Relaxed structures from a DFT study of an O vacancy near the interface of amorphous Al2O3 on amorphous InGaZnO4

They can include metastable forms and reference structures, such as a clean host or a free molecule. Learned potentials proposed many of the starting structures, and made any amorphous part.

A reaction's end (Al52Ga20H2In20O157Zn20), relaxed in r2SCAN:
271
Lattice="11 0 0 0 11 0 0 0 25.6374" pbc="T T T"
O 0.342 10.003 0.241
Ga 8.293 3.783 0.263
O 7.59 9.645 0.299
In 2.588 3.984 0.447
Zn 3.546 0.583 0.706
O 5.706 7.295 0.743
Zn 7.027 0.392 0.774
Ga 5.745 5.383 1.022
In 9.446 9.167 1.046
O 5.92 3.287 1.096
O 9.102 5.302 1.063
In 3.593 7.547 1.105
In 0.026 6.21 1.201
O 1.443 7.796 1.153
O 3.89 5.414 1.266
O 3.128 2.277 1.624
O 9.007 2.667 1.583
Zn 10.913 3.01 1.57
O 3.373 9.859 1.602
O 0.411 1.086 1.726
Zn 1.491 9.723 1.85
O 0.935 4.507 2.204
O 5.84 0.393 2.376
O 9.637 7.597 2.536
O 8.818 10.682 2.476
Ga 5.818 2.232 2.557
O 6.433 5.593 2.832
Zn 8.477 5.845 2.892
Ga 10.395 0.392 3.076
O 4.294 7.733 3.121
Ga 2.851 2.094 3.417
Zn 8.864 2.937 3.494
O 0.401 9.795 3.491
In 4.285 9.931 3.5
O 1.035 6.771 3.701
O 7.157 2.187 3.84
O 4.599 2.77 3.867
Zn 4.983 4.78 3.949
Ga 1.33 4.92 3.983
Ga 10.718 8.044 3.978
O 2.905 0.417 4.118
In 7.388 10.994 4.133
O 9.348 4.616 4.24
Zn 2.851 7.18 4.289
In 6.048 7.373 4.292
O 1.666 3.054 4.392
O 6.049 9.441 4.437
O 10.111 1.535 4.489
O 3.199 5.253 4.566
O 7.928 6.961 5.027
Zn 1.607 10.261 5.027
O 2.955 8.899 5.135
Ga 5.724 2.486 5.484
O 6.152 4.305 5.521
O 8.764 10.109 5.484
Zn 0.126 2.989 5.666
O 10.654 8.174 5.782
O 6.584 0.947 5.939
O 0.84 4.944 5.897
In 8.263 5.046 5.947
O 5.062 6.877 6.124
In 2.793 4.073 6.366
In 9.771 0.584 6.491
O 4.147 2.362 6.573
In 8.665 8.287 6.613
Zn 0.273 6.566 6.736
O 0.826 10.785 6.728
In 3.865 8.324 6.94
O 9.726 2.656 7.037
Zn 2.734 0.967 7.102
O 1.494 2.557 7.177
O 4.139 10.429 7.309
Zn 5.636 5.424 7.36
O 9.396 6.333 7.391
O 1.737 7.702 7.605
In 6.339 10.858 7.664
O 7.423 4.45 7.776
O 7.027 8.85 7.812
Ga 0.802 9.314 7.877
O 3.987 4.536 8.03
O 8.422 0.437 8.14
In 8.072 2.575 8.508
Ga 4.397 2.737 8.546
O 6.061 1.899 8.647
O 10.104 9.057 8.606
In 0.233 3.059 8.799
Zn 8.526 5.527 9.017
O 4.175 8.346 9.048
O 3.307 1.194 9.116
Ga 3.857 10.244 9.215
O 5.914 6.127 9.257
O 1.937 9.781 9.336
O 10.924 1.125 9.534
O 9.424 3.822 9.646
Zn 2.24 7.614 9.578
In 6.286 8.162 9.658
O 5.67 10.412 9.821
O 1.689 3.888 10.009
In 9.334 10.932 9.989
Zn 1.621 0.527 10.113
Ga 9.978 7.897 10.113
O 8.307 7.07 10.22
Ga 4.677 5.288 10.316
O 4.529 3.421 10.375
O 0.478 6.917 10.367
Zn 6.088 1.288 10.558
O 8.044 1.513 10.582
O 3.188 6.408 10.752
Ga 2.876 2.988 11.19
O 9.752 9.363 11.283
In 1.202 5.314 11.593
O 2.173 1.379 11.708
In 9.188 2.838 11.714
O 3.372 9.345 11.83
O 5.886 8.475 11.945
O 5.43 5.916 12.001
Zn 7.52 6.256 11.952
Ga 4.214 7.498 11.966
O 5.2 1.215 12.24
O 10.957 3.656 12.245
O 8.113 4.515 12.394
Zn 4.998 10.317 12.367
O 2.836 4.221 12.528
O 10.109 1.054 12.758
Ga 0.932 1.237 13.048
Ga 9.788 8.913 13.075
O 8.292 7.727 13.198
Ga 2.281 9.099 13.325
Zn 4.352 4.885 13.417
O 0.538 8.248 13.403
O 3.261 7.329 13.505
O 0.601 5.575 13.643
Ga 5.912 2.019 13.695
O 7.766 2.158 13.766
Ga 6.68 8.411 13.757
O 1.505 10.719 13.927
O 5.863 3.827 14.024
Al 0.054 3.96 14.033
Al 7.749 4.032 14.052
O 6.236 10.162 14.06
O 0.993 2.494 14.343
Al 0.65 6.954 14.636
O 9.476 9.912 14.566
In 9.297 1.051 14.779
O 9.441 3.77 14.835
O 7.47 5.544 15.043
O 3.094 9.2 15.113
O 5.741 7.573 15.219
O 4.122 5.664 15.347
Al 3.642 7.476 15.324
O 5.311 1.419 15.381
O 10.198 7.202 15.582
O 1.969 6.747 15.742
Al 1.92 10.395 15.671
Al 6.178 10.896 15.668
Al 5.826 5.641 15.822
O 3.063 3.367 15.853
Al 9.815 8.94 16.011
Al 1.397 2.486 16.095
O 0.658 4.233 16.13
Al 2.444 5.019 16.089
Al 8.647 6.451 16.054
O 7.824 0.267 16.22
O 2.224 0.956 16.327
Al 4.586 2.72 16.427
O 8.191 8.211 16.366
O 0.431 9.625 16.404
O 10.529 1.841 16.476
Al 9.833 3.547 16.672
O 5.744 4.057 16.788
O 5.525 9.715 16.796
Al 6.51 8.18 16.93
O 8.081 2.759 17.23
O 8.938 5.108 17.197
O 3.96 7.63 17.288
O 6.655 6.347 17.37
Al 7.296 4.275 17.615
O 2.702 10.108 17.708
Al 7.899 1.105 17.778
Al 4.18 9.277 17.848
O 4.275 1.871 17.93
O 2.517 5.187 17.861
O 1.526 2.538 18.082
Al 0.957 9.531 18.122
Al 2.609 1 18.161
Al 2.742 6.846 18.342
O 10.3 3.476 18.54
Al 1.164 4.269 18.65
O 1.368 7.893 18.599
O 6.486 0.48 18.655
Al 10.879 1.756 18.672
O 6.753 8.456 18.713
O 10.201 9.052 18.664
O 9.316 0.778 18.78
O 0.858 0.168 18.864
O 0.124 5.692 18.99
Al 7.21 6.75 19.147
O 7.479 4.658 19.335
Al 9.458 5.001 19.274
Al 10.694 7.394 19.349
O 8.941 6.777 19.357
Al 5.09 1.432 19.462
O 4.551 9.288 19.629
Al 9.478 10.279 19.706
Al 6.385 9.907 19.801
O 3.327 0.813 19.9
O 3.496 6.701 19.939
O 1.942 4.184 20.324
O 5.944 2.721 20.437
O 5.974 6.326 20.355
O 0.445 1.891 20.482
O 7.986 10.139 20.541
Al 6.127 4.539 20.731
Al 4.866 7.711 20.744
Al 0.967 0.167 20.757
O 5.546 0.27 20.881
O 2.046 9.707 20.872
Al 2.969 5.44 21.043
Al 3.75 10.388 20.975
O 9.718 4.725 21.061
O 0.075 7.432 21.088
O 10.425 10.361 21.149
Al 1.355 2.967 21.478
O 6.217 8.723 21.451
O 4.402 4.565 21.648
Al 6.568 1.543 21.783
Al 1.667 8.139 21.812
Al 0.101 5.741 21.908
O 3.658 8.24 22.016
O 1.887 6.279 22.141
O 8.27 2.141 22.151
Al 7.597 9.549 22.162
Al 8.761 3.888 22.266
O 7.122 4.589 22.251
O 2.754 2.402 22.463
O 1.018 0.442 22.568
O 0.568 3.994 22.624
O 3.873 10.876 22.8
Al 4.182 3.325 22.887
Al 10.614 10.216 22.927
O 7 0.056 23.013
H 7.913 6.768 22.951
O 5.6 2.279 23.114
O 9.038 9.015 23.076
Al 2.493 0.843 23.315
O 0.798 8.857 23.305
O 10.161 5.904 23.433
Al 6.74 5.749 23.541
O 5.276 6.587 23.619
Al 4.238 7.958 23.646
Al 8.689 1.656 23.844
Al 9.295 7.387 23.847
Al 5.372 10.857 23.771
O 9.258 3.504 24.046
O 9.994 0.513 24.201
Al 0.01 4.203 24.264
O 5.449 9.158 24.28
O 4.125 3.512 24.646
O 2.897 8.073 24.766
O 2.157 0.698 24.992
Al 5.683 2.574 25.009
H 7.861 7.377 24.977
Al 1.095 8.44 25.036
O 7.49 1.981 25.13
O 6.854 4.831 25.091
O 1.09 5.229 25.247
O 5.191 0.812 25.267
O 0.457 2.723 25.293
O 10.308 7.746 25.299
Al 6.592 8.351 25.361
Al 0.438 0.87 25.491

A reaction's end (Al52Ga20H2In20O157Zn20), relaxed in r2SCAN:
271
Lattice="11 0 0 0 11 0 0 0 25.6374" pbc="T T T"
O 0.342 10.002 0.24
Ga 8.293 3.782 0.262
O 7.589 9.643 0.299
In 2.587 3.984 0.447
Zn 3.547 0.583 0.706
O 5.706 7.294 0.741
Zn 7.026 0.392 0.773
Ga 5.744 5.382 1.022
In 9.447 9.167 1.046
O 5.919 3.287 1.097
O 9.101 5.303 1.061
In 3.592 7.546 1.105
In 0.026 6.21 1.201
O 1.443 7.796 1.153
O 3.889 5.414 1.266
O 3.127 2.277 1.623
O 9.007 2.667 1.582
Zn 10.914 3.008 1.57
O 3.374 9.858 1.601
O 0.411 1.085 1.726
Zn 1.492 9.723 1.849
O 0.935 4.506 2.204
O 5.84 0.392 2.375
O 9.637 7.596 2.535
O 8.819 10.681 2.475
Ga 5.819 2.231 2.558
O 6.433 5.592 2.831
Zn 8.477 5.844 2.891
Ga 10.396 0.391 3.076
O 4.295 7.732 3.12
Ga 2.852 2.093 3.416
Zn 8.865 2.936 3.494
O 0.402 9.793 3.49
In 4.285 9.93 3.5
O 1.036 6.77 3.699
O 7.158 2.186 3.84
O 4.599 2.768 3.867
Zn 4.983 4.778 3.95
Ga 1.33 4.919 3.982
Ga 10.719 8.043 3.977
O 2.903 0.415 4.115
In 7.389 10.993 4.134
O 9.348 4.615 4.238
Zn 2.852 7.179 4.289
In 6.049 7.372 4.293
O 1.666 3.053 4.391
O 6.049 9.441 4.435
O 10.111 1.534 4.489
O 3.199 5.252 4.565
O 7.928 6.961 5.027
Zn 1.606 10.259 5.027
O 2.956 8.899 5.134
Ga 5.724 2.485 5.484
O 6.153 4.304 5.52
O 8.765 10.108 5.484
Zn 0.127 2.987 5.666
O 10.655 8.172 5.781
O 6.584 0.945 5.939
O 0.84 4.944 5.896
In 8.264 5.045 5.947
O 5.061 6.876 6.124
In 2.793 4.072 6.366
In 9.772 0.583 6.492
O 4.147 2.361 6.572
In 8.666 8.287 6.614
Zn 0.274 6.566 6.736
O 0.826 10.784 6.728
In 3.865 8.323 6.94
O 9.725 2.656 7.037
Zn 2.734 0.966 7.103
O 1.493 2.556 7.177
O 4.139 10.429 7.309
Zn 5.636 5.424 7.36
O 9.397 6.332 7.39
O 1.737 7.702 7.604
In 6.339 10.858 7.664
O 7.422 4.45 7.776
O 7.027 8.849 7.811
Ga 0.802 9.314 7.878
O 3.987 4.535 8.028
O 8.423 0.437 8.141
In 8.072 2.576 8.509
Ga 4.397 2.738 8.546
O 6.061 1.899 8.646
O 10.104 9.056 8.605
In 0.233 3.06 8.799
Zn 8.526 5.527 9.017
O 4.175 8.345 9.049
O 3.307 1.194 9.116
Ga 3.858 10.244 9.215
O 5.914 6.126 9.257
O 1.937 9.781 9.336
O 10.925 1.125 9.533
O 9.424 3.823 9.646
Zn 2.24 7.614 9.579
In 6.286 8.162 9.658
O 5.67 10.412 9.82
O 1.689 3.888 10.009
In 9.334 10.933 9.991
Zn 1.621 0.528 10.113
Ga 9.978 7.897 10.113
O 8.307 7.07 10.22
Ga 4.678 5.288 10.318
O 4.529 3.422 10.375
O 0.478 6.918 10.367
Zn 6.088 1.288 10.558
O 8.043 1.514 10.582
O 3.189 6.408 10.753
Ga 2.876 2.988 11.19
O 9.752 9.363 11.283
In 1.203 5.315 11.593
O 2.173 1.38 11.708
In 9.187 2.839 11.714
O 3.372 9.346 11.831
O 5.886 8.476 11.945
O 5.43 5.917 12.003
Zn 7.52 6.257 11.953
Ga 4.214 7.499 11.967
O 5.2 1.216 12.241
O 10.957 3.658 12.245
O 8.112 4.516 12.395
Zn 4.998 10.318 12.367
O 2.837 4.221 12.528
O 10.109 1.055 12.758
Ga 0.933 1.238 13.049
Ga 9.788 8.913 13.075
O 8.292 7.727 13.198
Ga 2.281 9.1 13.325
Zn 4.352 4.886 13.418
O 0.539 8.248 13.404
O 3.261 7.33 13.506
O 0.603 5.575 13.645
Ga 5.912 2.02 13.695
O 7.766 2.159 13.766
Ga 6.68 8.411 13.757
O 1.505 10.72 13.927
O 5.863 3.827 14.025
Al 0.054 3.961 14.032
Al 7.749 4.033 14.053
O 6.236 10.163 14.061
O 0.993 2.495 14.344
Al 0.651 6.955 14.636
O 9.476 9.912 14.565
In 9.297 1.051 14.779
O 9.442 3.772 14.836
O 7.47 5.544 15.044
O 3.094 9.201 15.114
O 5.741 7.574 15.219
O 4.122 5.665 15.348
Al 3.642 7.477 15.325
O 5.311 1.42 15.381
O 10.198 7.203 15.583
O 1.969 6.747 15.744
Al 1.92 10.396 15.672
Al 6.178 10.896 15.668
Al 5.826 5.641 15.823
O 3.063 3.368 15.853
Al 9.815 8.94 16.011
Al 1.397 2.487 16.096
O 0.659 4.234 16.134
Al 2.444 5.02 16.09
Al 8.647 6.452 16.054
O 7.824 0.267 16.221
O 2.224 0.957 16.328
Al 4.586 2.72 16.427
O 8.191 8.211 16.367
O 0.431 9.625 16.405
O 10.529 1.841 16.477
Al 9.833 3.548 16.672
O 5.743 4.057 16.789
O 5.525 9.716 16.797
Al 6.51 8.181 16.93
O 8.081 2.76 17.23
O 8.938 5.109 17.199
O 3.96 7.631 17.289
O 6.654 6.347 17.371
Al 7.295 4.275 17.615
O 2.702 10.109 17.709
Al 7.899 1.105 17.779
Al 4.18 9.278 17.848
O 4.275 1.871 17.93
O 2.518 5.188 17.862
O 1.526 2.538 18.084
Al 0.957 9.532 18.122
Al 2.609 1 18.162
Al 2.742 6.847 18.342
O 10.3 3.476 18.541
Al 1.163 4.27 18.649
O 1.368 7.894 18.6
O 6.486 0.481 18.656
Al 10.879 1.756 18.673
O 6.753 8.457 18.714
O 10.201 9.052 18.665
O 9.316 0.778 18.781
O 0.858 0.168 18.865
O 0.124 5.693 18.99
Al 7.21 6.75 19.147
O 7.478 4.658 19.336
Al 9.458 5.001 19.274
Al 10.693 7.395 19.35
O 8.94 6.778 19.358
Al 5.09 1.433 19.462
O 4.551 9.289 19.629
Al 9.478 10.28 19.707
Al 6.385 9.908 19.801
O 3.326 0.814 19.901
O 3.497 6.701 19.939
O 1.942 4.184 20.324
O 5.944 2.721 20.437
O 5.975 6.327 20.357
O 0.445 1.891 20.483
O 7.986 10.14 20.541
Al 6.127 4.54 20.731
Al 4.866 7.712 20.744
Al 0.967 0.167 20.757
O 5.546 0.271 20.881
O 2.047 9.707 20.872
Al 2.969 5.44 21.042
Al 3.75 10.389 20.975
O 9.718 4.725 21.061
O 0.075 7.432 21.089
O 10.425 10.361 21.15
Al 1.355 2.967 21.477
O 6.216 8.725 21.452
O 4.401 4.565 21.648
Al 6.568 1.544 21.783
Al 1.667 8.139 21.812
Al 0.101 5.741 21.907
O 3.658 8.239 22.016
O 1.888 6.279 22.141
O 8.27 2.14 22.151
Al 7.597 9.55 22.163
Al 8.761 3.887 22.265
O 7.122 4.588 22.251
O 2.754 2.402 22.462
O 1.018 0.441 22.568
O 0.568 3.994 22.624
O 3.873 10.876 22.8
Al 4.182 3.326 22.887
H 7.916 6.766 22.949
Al 10.615 10.215 22.927
O 7.001 0.056 23.014
O 5.6 2.28 23.114
O 9.038 9.016 23.077
Al 2.493 0.843 23.315
O 0.798 8.857 23.305
O 10.162 5.904 23.433
Al 6.741 5.749 23.541
O 5.278 6.588 23.619
Al 4.238 7.958 23.646
Al 8.688 1.655 23.843
Al 9.296 7.387 23.845
Al 5.372 10.857 23.771
O 9.258 3.503 24.045
O 9.994 0.513 24.201
Al 0.01 4.203 24.264
O 5.449 9.158 24.28
O 4.124 3.512 24.646
O 2.898 8.072 24.766
O 2.157 0.698 24.992
Al 5.684 2.576 25.009
H 7.858 7.375 24.972
Al 1.095 8.439 25.036
O 7.49 1.981 25.13
O 6.851 4.827 25.09
O 1.09 5.229 25.247
O 5.191 0.812 25.266
O 0.457 2.723 25.293
O 10.307 7.745 25.298
Al 6.591 8.349 25.36
Al 0.439 0.869 25.491

A reaction's end (Al52Ga20H2In20O157Zn20), relaxed in HSE06:
271
Lattice="11 0 0 0 11 0 0 0 25.6374" pbc="T T T"
O 7.583 9.397 0.089
O 0.245 9.872 0.211
Ga 8.325 3.708 0.3
In 2.61 3.966 0.503
Zn 6.843 0.091 0.643
Zn 3.523 0.533 0.672
O 5.763 7.235 0.662
In 9.375 9.024 1.014
Ga 5.727 5.338 1.065
O 9.003 5.29 1.067
In 10.967 6.109 1.133
In 3.611 7.546 1.057
O 1.406 7.685 1.079
O 5.854 3.225 1.17
O 3.871 5.426 1.253
O 3.056 2.207 1.633
O 9.11 2.653 1.617
Zn 0.021 2.85 1.614
O 3.327 9.8 1.599
O 0.383 0.91 1.714
Zn 1.442 9.618 1.805
H 6.877 8.043 2.13
O 0.949 4.451 2.167
O 5.803 0.251 2.329
Ga 5.83 2.083 2.547
O 9.695 7.489 2.5
O 8.779 10.505 2.469
H 7.368 8.32 2.635
O 6.397 5.555 2.857
Zn 8.448 5.768 2.913
Ga 10.342 0.253 3.063
O 4.323 7.707 3.079
Ga 2.859 2.013 3.437
Zn 8.866 2.838 3.521
O 0.402 9.697 3.477
In 4.251 9.874 3.494
O 1.097 6.697 3.688
O 7.177 2.02 3.798
O 4.622 2.643 3.868
Ga 10.765 7.942 3.938
Zn 5.026 4.663 3.965
Ga 1.373 4.858 3.955
O 2.891 0.346 4.144
In 7.364 10.888 4.15
O 9.301 4.538 4.261
Zn 2.909 7.096 4.263
In 6.017 7.353 4.335
O 1.644 2.994 4.358
O 10.115 1.423 4.467
O 3.235 5.156 4.547
O 5.961 9.426 4.544
O 7.886 6.906 5.046
Zn 1.583 10.165 5.026
O 2.946 8.813 5.126
Ga 5.711 2.403 5.505
O 6.182 4.201 5.523
O 8.746 10.055 5.504
Zn 0.14 2.952 5.671
O 10.632 8.092 5.729
O 0.876 4.909 5.876
O 6.624 0.911 5.967
In 8.25 5.005 5.957
O 5.029 6.827 6.137
In 2.802 4.034 6.368
In 9.76 0.538 6.477
O 4.145 2.319 6.579
In 8.672 8.224 6.59
Zn 0.293 6.535 6.72
O 0.813 10.734 6.724
In 3.858 8.305 6.932
O 9.737 2.599 7.025
Zn 2.746 0.939 7.103
O 1.501 2.536 7.186
O 4.156 10.398 7.294
Zn 5.635 5.396 7.393
O 9.41 6.298 7.377
O 1.73 7.7 7.619
In 6.376 10.815 7.667
O 7.434 4.437 7.788
O 7.069 8.815 7.818
Ga 0.82 9.314 7.925
O 3.991 4.489 8.003
O 8.448 0.422 8.155
In 8.089 2.555 8.502
Ga 4.417 2.717 8.56
O 6.085 1.892 8.661
O 10.133 9.055 8.652
In 0.25 3.018 8.809
Zn 8.568 5.509 9.016
O 4.199 8.333 9.026
O 3.338 1.171 9.112
Ga 3.89 10.228 9.187
O 5.915 6.114 9.284
O 1.979 9.775 9.351
O 10.973 1.099 9.561
O 9.444 3.786 9.631
Zn 2.256 7.601 9.583
In 6.294 8.141 9.644
O 5.704 10.384 9.784
O 1.66 3.905 10.02
In 9.373 10.928 9.99
Zn 1.677 0.518 10.146
O 8.33 7.054 10.229
Ga 9.986 7.908 10.155
O 4.512 3.442 10.376
Ga 4.7 5.298 10.377
O 0.488 6.933 10.407
Zn 6.144 1.238 10.556
O 8.094 1.501 10.593
O 3.22 6.435 10.771
Ga 2.863 3.034 11.191
O 9.744 9.376 11.315
In 1.188 5.332 11.612
O 2.182 1.427 11.722
In 9.194 2.848 11.734
O 3.383 9.367 11.863
O 5.442 5.938 12.038
Zn 7.544 6.273 11.974
Ga 4.224 7.524 11.991
O 5.893 8.489 11.96
O 5.261 1.217 12.241
O 10.938 3.704 12.267
O 8.112 4.518 12.403
Zn 4.995 10.334 12.417
O 2.839 4.271 12.518
O 10.132 1.095 12.799
Ga 0.953 1.278 13.07
Ga 9.792 8.941 13.115
O 8.298 7.758 13.22
Ga 2.288 9.118 13.348
Zn 4.353 4.903 13.444
O 0.543 8.285 13.44
O 3.269 7.363 13.528
Ga 5.94 2.04 13.696
O 0.598 5.62 13.658
O 7.789 2.187 13.79
Ga 6.686 8.438 13.769
O 1.541 10.759 13.929
O 5.873 3.841 14.031
Al 0.057 4.005 14.052
Al 7.756 4.06 14.067
O 6.247 10.186 14.082
O 1.014 2.549 14.345
O 9.487 9.94 14.607
Al 0.652 6.988 14.665
In 9.309 1.071 14.794
O 9.447 3.826 14.851
O 7.475 5.581 15.049
O 3.112 9.236 15.126
O 5.748 7.61 15.231
Al 3.649 7.512 15.338
O 5.32 1.454 15.379
O 4.134 5.704 15.36
O 10.205 7.242 15.62
Al 1.95 10.446 15.668
Al 6.189 10.936 15.678
O 3.08 3.413 15.849
Al 5.836 5.69 15.831
O 1.98 6.78 15.761
Al 1.41 2.536 16.093
O 0.675 4.275 16.127
Al 2.457 5.056 16.101
Al 8.643 6.496 16.065
Al 9.834 8.978 16.067
O 7.826 0.324 16.227
O 2.243 1.01 16.321
Al 4.606 2.77 16.413
O 8.193 8.25 16.378
O 0.469 9.671 16.384
O 10.532 1.882 16.461
Al 9.836 3.585 16.669
O 5.757 4.105 16.784
O 5.537 9.759 16.805
Al 6.512 8.22 16.936
O 8.937 5.151 17.207
O 8.085 2.818 17.253
O 3.965 7.673 17.302
O 6.66 6.392 17.369
Al 7.291 4.331 17.628
O 2.728 10.176 17.704
Al 7.907 1.163 17.777
Al 4.189 9.321 17.845
O 4.3 1.944 17.927
O 2.531 5.22 17.87
Al 2.638 1.068 18.148
O 1.539 2.583 18.075
Al 0.985 9.591 18.094
Al 2.735 6.884 18.339
O 10.326 3.52 18.508
Al 1.158 4.314 18.638
O 1.381 7.96 18.58
O 10.192 9.098 18.565
O 6.491 0.557 18.654
Al 10.891 1.798 18.656
O 6.723 8.496 18.721
O 9.329 0.819 18.759
O 0.865 0.208 18.851
O 0.127 5.757 18.901
Al 7.209 6.788 19.148
Al 9.466 5.059 19.21
O 7.463 4.755 19.339
O 8.946 6.842 19.324
Al 10.698 7.446 19.28
Al 5.117 1.532 19.466
O 4.544 9.368 19.631
Al 9.484 10.306 19.654
Al 6.377 9.98 19.789
O 3.346 0.911 19.882
O 3.471 6.738 19.945
O 1.904 4.24 20.345
O 5.963 6.406 20.369
O 0.447 1.921 20.46
O 5.956 2.838 20.465
O 7.992 10.174 20.497
Al 0.955 0.201 20.737
Al 4.848 7.78 20.725
Al 6.164 4.651 20.806
O 5.574 0.378 20.878
O 9.771 4.726 20.94
O 2.073 9.772 20.868
Al 3.753 10.504 20.932
O 0.097 7.492 21.008
Al 2.943 5.49 21.07
O 10.43 10.362 21.097
O 6.182 8.819 21.45
Al 1.295 3.017 21.477
O 4.382 4.639 21.725
Al 6.606 1.685 21.792
Al 0.023 5.812 21.825
Al 1.657 8.175 21.774
O 3.615 8.201 22.002
Al 7.587 9.631 22.127
O 8.262 2.356 22.224
O 1.801 6.284 22.152
O 7.202 4.846 22.313
Al 8.896 4.181 22.389
O 0.976 0.469 22.543
O 2.677 2.464 22.518
O 0.414 3.985 22.63
O 3.857 10.95 22.74
Al 4.145 3.355 22.923
Al 10.59 10.211 22.881
O 7.035 0.15 22.987
O 9.018 9.026 22.991
O 5.582 2.332 23.124
O 9.725 5.934 23.094
Al 2.447 0.847 23.305
O 0.778 8.86 23.269
Al 4.186 8.042 23.626
Al 6.775 5.817 23.735
O 5.343 6.75 23.725
Al 5.366 10.944 23.695
Al 8.663 1.682 23.84
Al 9.121 7.412 23.824
O 9.963 0.495 24.165
O 9.319 3.511 24.189
O 5.383 9.249 24.227
Al 0.104 3.881 24.326
O 4.092 3.502 24.681
O 2.861 8.061 24.747
O 2.132 0.497 24.959
Al 5.722 2.642 25.039
Al 6.55 8.117 25.001
Al 1.04 8.37 24.989
O 6.738 4.653 25.113
O 5.186 0.831 25.238
O 7.494 1.969 25.162
O 1.013 5.085 25.207
O 10.249 7.62 25.204
O 0.563 2.519 25.321
Al 0.414 0.702 25.481
